Relaxed point defects in Ba3AlBi3 (Cmce)

Each is one defect in a periodic cell, named by the atoms that it adds and removes. Nearby atoms may have rearranged, and its site needn't be the most stable one. Unless it was free, the lattice is the bulk crystal's, which may come from another functional.

One interstitial H atom (Al8Ba24Bi24H, atomic moments summing to 0.4 μB), relaxed in r2SCAN+rVV10:
57
Lattice="-10.7611 3.6557 0 0 14.6228 0 0 7.3114 -14.3517" pbc="T T T"
Bi -0.019 19.818 -12.852
Bi -0.005 12.496 -12.849
Bi -3.467 9.52 -12.602
Bi -7.333 13.148 -12.602
Bi -3.485 16.84 -12.591
Bi -7.36 20.476 -12.562
Ba -7.035 9.54 -12.514
Ba -3.776 13.218 -12.511
Ba -7.05 16.835 -12.489
Ba -3.776 20.527 -12.502
Ba -0.02 8.71 -12.28
Ba -0.045 16.014 -12.278
Ba -0.056 5.008 -9.283
Ba -0.049 12.336 -9.272
Ba -3.78 9.536 -9.041
Bi -3.48 13.145 -8.963
Ba -7.041 13.178 -8.98
Ba -3.803 16.84 -9.02
Ba -7.054 20.456 -9.013
Bi -3.493 5.831 -8.929
Bi -7.349 9.468 -8.915
Bi -7.373 16.77 -8.928
Bi -0.041 8.807 -8.701
Bi -0.036 16.114 -8.692
Al -1.894 7.314 -7.19
Al -9.001 10.921 -7.222
Al -1.887 14.629 -7.177
Al -8.965 18.25 -7.168
H -6.135 13.468 -6.435
Bi -0.049 5.817 -5.666
Bi -0.052 13.115 -5.662
Bi -3.523 8.816 -5.454
Ba -3.858 12.476 -5.367
Ba -7.022 15.962 -5.365
Bi -3.474 16.146 -5.422
Bi -7.349 19.708 -5.41
Ba -3.78 5.11 -5.316
Ba -7.055 8.676 -5.334
Bi -7.528 12.283 -5.219
Ba -0.139 9.625 -5.088
Ba -0.034 16.913 -5.105
Ba -10.749 9.627 -2.096
Ba -0.01 13.268 -2.097
Ba -3.758 8.784 -1.859
Ba -3.758 16.093 -1.854
Ba -7.025 5.087 -1.841
Bi -3.45 5.174 -1.755
Bi -7.315 8.785 -1.762
Bi -3.453 12.48 -1.771
Bi -7.326 16.092 -1.761
Ba -7.001 12.403 -1.738
Bi -0.024 2.173 -1.519
Bi -0.029 9.479 -1.514
Al -1.856 3.688 -0.005
Al -8.935 7.321 -0.011
Al -1.869 10.997 -0.001
Al -8.953 14.641 0

One interstitial H atom (Al16Ba48Bi48H, charge +1), relaxed in r2SCAN+rVV10:
113
Lattice="0 -14.6228 0 0 -7.3114 14.3517 -21.5222 0 0" pbc="T T T"
Al -12.6 -7.32 0.009
Al -8.925 -7.319 0.003
Al -19.701 -3.654 0.001
Al -12.606 -0.002 0.003
Al -8.927 -0.006 0.002
Bi -10.77 -13.12 1.509
Bi -0.001 -9.471 1.497
Bi -10.765 -5.81 1.512
Bi -0.009 -2.147 1.494
Bi -18.076 -12.472 1.692
Bi -3.448 -12.472 1.74
Bi -14.218 -8.816 1.744
Bi -7.323 -8.819 1.742
Bi -3.444 -5.158 1.732
Bi -14.212 -1.504 1.743
Bi -7.32 -1.508 1.74
Ba -14.504 -12.413 1.846
Ba -7.027 -12.414 1.841
Ba -17.785 -8.774 1.845
Ba -3.763 -8.759 1.837
Bi -18.091 -5.148 1.77
Ba -7.023 -5.103 1.846
Ba -17.769 -1.45 1.815
Ba -3.758 -1.448 1.831
Ba -14.496 -5.099 1.863
Ba -0.009 -13.258 2.071
Ba -10.765 -9.603 2.099
Ba -0.015 -5.953 2.092
Ba -10.765 -2.292 2.102
Ba -0.02 -16.936 5.046
Ba -10.8 -13.25 5.077
Ba -0.034 -9.59 5.06
Ba -10.777 -5.938 5.08
Ba -17.82 -12.423 5.223
Ba -14.494 -16.067 5.316
Ba -7.032 -16.057 5.324
Ba -3.789 -12.404 5.316
Ba -14.526 -8.748 5.327
Ba -7.041 -8.743 5.324
Ba -17.784 -5.135 5.323
Ba -3.772 -5.1 5.318
Bi -18.066 -16.129 5.404
Bi -3.439 -16.124 5.425
Bi -7.352 -12.456 5.422
Bi -18.102 -8.849 5.426
Bi -3.468 -8.802 5.423
Bi -14.226 -5.144 5.439
Bi -7.332 -5.143 5.425
Bi -14.271 -12.461 5.459
Bi -10.774 -16.758 5.683
Bi -0.008 -13.096 5.667
Bi -10.797 -9.45 5.684
Bi -0.007 -5.798 5.675
Al -19.717 -14.685 7.075
Al -1.854 -14.637 7.163
Al -12.633 -10.977 7.182
Al -8.948 -10.976 7.175
Al -19.702 -7.348 7.161
Al -1.865 -7.321 7.168
Al -12.612 -3.665 7.179
Al -8.931 -3.667 7.176
H -17.024 -12.287 7.973
Bi -21.473 -16.103 8.7
Bi -10.789 -12.51 8.675
Bi -0.02 -8.843 8.67
Bi -10.776 -5.198 8.672
Bi -14.217 -16.808 8.931
Bi -7.328 -16.813 8.927
Bi -3.487 -13.162 8.904
Bi -14.24 -9.514 8.938
Bi -7.347 -9.503 8.928
Bi -18.079 -5.904 8.921
Bi -3.45 -5.832 8.921
Ba -17.757 -16.993 8.98
Ba -3.778 -16.864 9.024
Ba -7.053 -13.21 9.027
Ba -17.795 -9.549 9.023
Ba -3.793 -9.535 9.017
Ba -14.496 -5.909 9.032
Ba -7.031 -5.897 9.027
Bi -18.197 -13.304 9.06
Ba -14.472 -13.222 9.058
Ba -10.767 -16.02 9.281
Ba -0.141 -12.312 9.255
Ba -10.783 -8.707 9.278
Ba -0.008 -5.048 9.262
Ba -0.004 -8.677 12.246
Ba -10.765 -19.652 12.255
Ba -0.016 -15.996 12.267
Ba -10.755 -12.339 12.261
Ba -17.774 -20.508 12.497
Ba -3.759 -20.497 12.504
Ba -14.504 -16.845 12.51
Ba -7.026 -16.846 12.51
Ba -3.768 -13.187 12.508
Ba -14.503 -9.522 12.515
Ba -7.024 -9.531 12.509
Bi -14.212 -20.435 12.614
Bi -7.323 -20.441 12.612
Bi -18.083 -16.765 12.564
Bi -3.452 -16.784 12.601
Bi -14.196 -13.119 12.625
Bi -7.321 -13.13 12.614
Bi -18.079 -9.488 12.6
Bi -3.443 -9.476 12.596
Ba -17.718 -13.178 12.655
Bi -0.007 -19.784 12.828
Bi -10.767 -16.134 12.849
Bi -21.507 -12.483 12.828
Bi -10.768 -8.821 12.849
Al -19.688 -18.272 14.316
Al -1.852 -18.283 14.343
Al -1.842 -10.973 14.336

One interstitial H atom (Al16Ba48Bi48H, charge -1), relaxed in r2SCAN+rVV10:
113
Lattice="0 -14.6228 0 0 -7.3114 14.3517 -21.5222 0 0" pbc="T T T"
Al -8.916 -7.303 0.001
Al -1.814 -3.616 0.008
Al -19.617 -3.566 0.052
Bi -10.742 -13.12 1.507
Bi -0.037 -9.402 1.496
Bi -10.761 -5.814 1.505
Bi -21.511 -2.102 1.524
Bi -14.078 -1.636 1.634
Bi -18.145 -12.378 1.682
Bi -3.452 -12.439 1.737
Bi -14.21 -8.86 1.726
Bi -7.315 -8.808 1.734
Bi -3.427 -5.124 1.747
Bi -7.27 -1.487 1.715
Ba -7.014 -12.392 1.838
Ba -17.775 -8.741 1.833
Ba -3.742 -8.721 1.847
Bi -18.053 -5.108 1.758
Ba -14.507 -5.124 1.834
Ba -7.001 -5.086 1.836
Ba -3.725 -1.414 1.85
Ba -14.615 -12.591 1.957
Ba -17.624 -1.278 1.983
Ba -0.007 -13.213 2.08
Ba -10.78 -9.606 2.094
Ba -21.498 -5.897 2.096
Ba -10.702 -2.288 2.082
H -16.155 -14.15 3.582
Ba -0.062 -16.896 5.088
Ba -10.759 -13.199 5.09
Ba -21.508 -9.59 5.076
Ba -10.79 -5.884 5.075
Ba -14.658 -15.883 5.168
Ba -17.663 -12.584 5.206
Ba -7.042 -16.019 5.313
Ba -3.749 -12.369 5.326
Ba -14.508 -8.719 5.324
Ba -7.022 -8.708 5.316
Ba -17.783 -5.109 5.326
Ba -3.763 -5.066 5.329
Bi -3.495 -16.08 5.444
Bi -7.311 -12.417 5.423
Bi -18.076 -8.84 5.432
Bi -3.452 -8.776 5.424
Bi -14.239 -5.075 5.395
Bi -7.335 -5.102 5.412
Bi -18.2 -16.241 5.53
Bi -14.143 -12.357 5.482
Bi -10.773 -16.703 5.657
Bi -0.023 -13.095 5.672
Bi -10.724 -9.382 5.681
Bi -0.001 -5.786 5.674
Al -12.67 -18.187 7.115
Al -8.945 -18.242 7.164
Al -19.723 -14.619 7.191
Al -1.87 -14.6 7.181
Al -12.552 -10.9 7.21
Al -8.904 -10.932 7.18
Al -19.673 -7.326 7.174
Al -1.847 -7.3 7.166
Bi -10.811 -5.122 8.647
Bi -0.056 -16.13 8.694
Bi -10.728 -12.461 8.691
Bi -0.011 -8.829 8.674
Bi -7.334 -16.774 8.919
Bi -14.245 -16.732 8.883
Bi -18.084 -13.135 8.908
Bi -3.462 -13.111 8.934
Bi -7.292 -9.451 8.917
Bi -14.176 -9.423 8.936
Bi -18.078 -5.847 8.937
Bi -3.453 -5.807 8.915
Ba -17.796 -16.841 9.032
Ba -3.76 -16.826 9.035
Ba -14.503 -13.157 9.015
Ba -7.021 -13.173 9.028
Ba -17.756 -9.546 9.015
Ba -3.74 -9.516 9.028
Ba -14.502 -5.831 9.023
Ba -7.026 -5.85 9.012
Ba -10.792 -15.976 9.259
Ba -0.006 -12.332 9.278
Ba -10.736 -8.634 9.266
Ba 0.001 -5.021 9.254
Ba -10.756 -19.631 12.243
Ba -0.022 -15.93 12.252
Ba -10.758 -12.321 12.263
Ba -21.489 -8.652 12.26
Ba -3.738 -20.464 12.499
Ba -17.781 -20.444 12.513
Ba -14.527 -16.837 12.511
Ba -7.016 -16.813 12.5
Ba -17.779 -13.129 12.509
Ba -3.732 -13.14 12.515
Ba -14.493 -9.513 12.488
Ba -7 -9.5 12.495
Bi -14.206 -20.423 12.627
Bi -7.3 -20.402 12.599
Bi -18.101 -16.717 12.59
Bi -3.464 -16.733 12.616
Bi -14.2 -13.124 12.594
Bi -7.306 -13.099 12.616
Bi -18.041 -9.401 12.646
Bi -3.423 -9.431 12.614
Bi -0.036 -19.746 12.816
Bi -10.751 -16.116 12.833
Bi -10.707 -8.797 12.813
Bi -21.475 -12.408 12.861
Al -8.897 -21.914 14.339
Al -19.733 -18.212 14.309
Al -1.856 -18.242 14.343
Al -12.609 -14.636 14.346
Al -12.565 -7.308 14.327
